Relaxed surfaces of PbY2Pt2 (P4/mbm)

Miller indices refer to the conventional cell with roughly a = 7.7 Å, c = 3.6 Å. A slab's termination, or an adsorbate's site, needn't be the most stable one. Unless it was free, the lattice is the bulk crystal's, which may come from another functional.

A (001) slab (4 Pb, 8 Pt and 8 Y atoms), relaxed in RPBE with the first 10 atoms held:
20
Lattice="8.0088 0 0 0 8.0088 0 0 0 20.7967" pbc="T T F"
Y 2.652 1.353 9.482
Y 6.656 2.652 9.482
Y 1.353 5.357 9.482
Y 5.357 6.656 9.482
Pb 0 0 11.314
Pt 5.018 1.014 11.314
Pt 1.014 2.99 11.314
Pb 4.004 4.004 11.314
Pt 6.995 5.018 11.314
Pt 2.99 6.995 11.314
Pb 0 0 7.572
Pb 4.004 4.004 7.572
Pt 5.042 1.037 7.87
Pt 1.037 2.967 7.87
Pt 6.971 5.042 7.87
Pt 2.967 6.971 7.87
Y 2.653 1.351 12.921
Y 6.658 2.653 12.921
Y 1.351 5.356 12.921
Y 5.356 6.658 12.921

A (001) slab (4 Pb, 8 Pt and 8 Y atoms), relaxed in RPBE with the first 10 atoms held:
20
Lattice="8.0088 0 0 0 8.0088 0 0 0 20.7967" pbc="T T F"
Y 2.653 1.351 6.625
Y 6.658 2.653 6.625
Y 1.351 5.356 6.625
Y 5.356 6.658 6.625
Pb 0 0 8.232
Pt 5.018 1.014 8.232
Pt 1.014 2.99 8.232
Pb 4.004 4.004 8.232
Pt 6.995 5.018 8.232
Pt 2.99 6.995 8.232
Y 2.667 1.338 10.21
Y 6.671 2.667 10.21
Y 1.338 5.342 10.21
Y 5.342 6.671 10.21
Pt 5.057 1.053 11.806
Pt 1.053 2.951 11.806
Pt 6.956 5.057 11.806
Pt 2.951 6.956 11.806
Pb 0 0 12.105
Pb 4.004 4.004 12.105

A (001) slab (4 Pb, 8 Pt and 8 Y atoms), relaxed in RPBE with the first 10 atoms held:
20
Lattice="8.0088 0 0 0 8.0088 0 0 0 20.7967" pbc="T T F"
Pb 0 0 6.322
Pb 4.004 4.004 6.322
Pt 5.042 1.037 6.62
Pt 1.037 2.967 6.62
Pt 6.971 5.042 6.62
Pt 2.967 6.971 6.62
Y 2.652 1.353 8.232
Y 6.656 2.652 8.232
Y 1.353 5.357 8.232
Y 5.357 6.656 8.232
Pb 0 0 10.007
Pb 4.004 4.004 10.006
Pt 5.017 1.013 10.3
Pt 1.013 2.992 10.3
Pt 6.996 5.017 10.3
Pt 2.992 6.996 10.3
Y 2.645 1.36 11.813
Y 6.649 2.645 11.813
Y 1.36 5.364 11.813
Y 5.364 6.649 11.813
